Relaxed crystal structures

KLiMnO2 (C2/m), relaxed in r2SCAN:
{"group": "C2/m", "cell": {"a": 11.055, "b": 3.352, "c": 8.277, "beta": 120.53}, "sites": [["K", "4i", 0.1595, 0, 0.1298], ["Li", "4i", 0.338, 0, 0.555], ["Mn", "4i", 0.0432, 0, 0.6796], ["O", "4i", 0.1629, 0, 0.5598], ["O", "4i", 0.4702, 0, 0.1976]]}

Mg3MnO4 (Pm-3m), relaxed in r2SCAN:
{"group": "Pm-3m", "cell": {"a": 4.27}, "sites": [["Mn", "1a", 0, 0, 0], ["Mg", "3c", 0, 0.5, 0.5], ["O", "3d", 0.5, 0, 0], ["O", "1b", 0.5, 0.5, 0.5]]}

BeMnO2 (I-42d), relaxed in r2SCAN:
{"group": "I-42d", "cell": {"a": 4.365, "c": 7.822}, "sites": [["Be", "4a", 0, 0, 0], ["Mn", "4b", 0, 0, 0.5], ["O", "8d", 0.1779, 0.25, 0.125]]}

Mn2SiO4 (I-4), relaxed in r2SCAN:
{"group": "I-4", "cell": {"a": 4.451, "c": 9.267}, "sites": [["Si", "2a", 0, 0, 0], ["Mn", "2b", 0, 0, 0.5], ["Mn", "2c", 0, 0.5, 0.25], ["O", "8g", 0.1933, 0.2309, 0.1012]]}

Mn2SiO4 (Pc), relaxed in r2SCAN:
{"group": "Pn", "cell": {"a": 6.333, "b": 5.695, "c": 5.181, "beta": 91.49}, "sites": [["Si", "2a", 0, 0.8374, 0], ["Mn", "2a", 0.2506, 0.3382, -0.0123], ["Mn", "2a", 0.4983, 0.8302, -0.008], ["O", "2a", 0.209, 0.6813, 0.9329], ["O", "2a", 0.7859, 0.7168, 0.8755], ["O", "2a", 0.0256, 0.1002, 0.8787], ["O", "2a", -0.0238, 0.8524, 0.3119]]}

Mn2SiO4 (Cmcm), relaxed in r2SCAN:
{"group": "Cmcm", "cell": {"a": 7.453, "b": 7.328, "c": 7.024}, "sites": [["Mn", "8e", 0.1992, 0, 0], ["Si", "4c", 0, 0.3153, 0.25], ["O", "8f", 0, 0.1891, 0.059], ["O", "8g", 0.1811, 0.4411, 0.25]]}

Mn2SiO4 (Pmn21), relaxed in r2SCAN:
{"group": "Pmn2_1", "cell": {"a": 6.975, "b": 5.264, "c": 5.212}, "sites": [["Si", "2a", 0, 0.8089, 0], ["Mn", "4b", 0.2486, 0.3097, 0.9949], ["O", "4b", 0.1909, 0.6764, 0.8776], ["O", "2a", 0, 0.1131, 0.9422], ["O", "2a", 0, 0.7548, 0.3091]]}

Mn2SiO4 (I-42m), relaxed in r2SCAN:
{"group": "I-42m", "cell": {"a": 4.927, "c": 7.733}, "sites": [["Si", "2a", 0, 0, 0], ["Mn", "4d", 0, 0.5, 0.25], ["O", "8i", 0.192, 0.192, 0.121]]}

Be2CoMnO4 (I-4), relaxed in r2SCAN:
{"group": "I-4", "cell": {"a": 4.302, "c": 7.852}, "sites": [["Be", "2a", 0, 0, 0], ["Be", "2c", 0, 0.5, 0.25], ["Mn", "2b", 0, 0, 0.5], ["Co", "2d", 0, 0.5, 0.75], ["O", "8g", 0.1833, 0.2463, 0.1266]]}

BaMnO2 (P3121), relaxed in r2SCAN:
{"group": "P3_121", "cell": {"a": 5.816, "c": 6.922}, "sites": [["Mn", "3a", 0.382, 0, "1/3"], ["Ba", "3b", 0.344, 0, "5/6"], ["O", "6c", 0.4538, 0.3189, 0.1983]]}
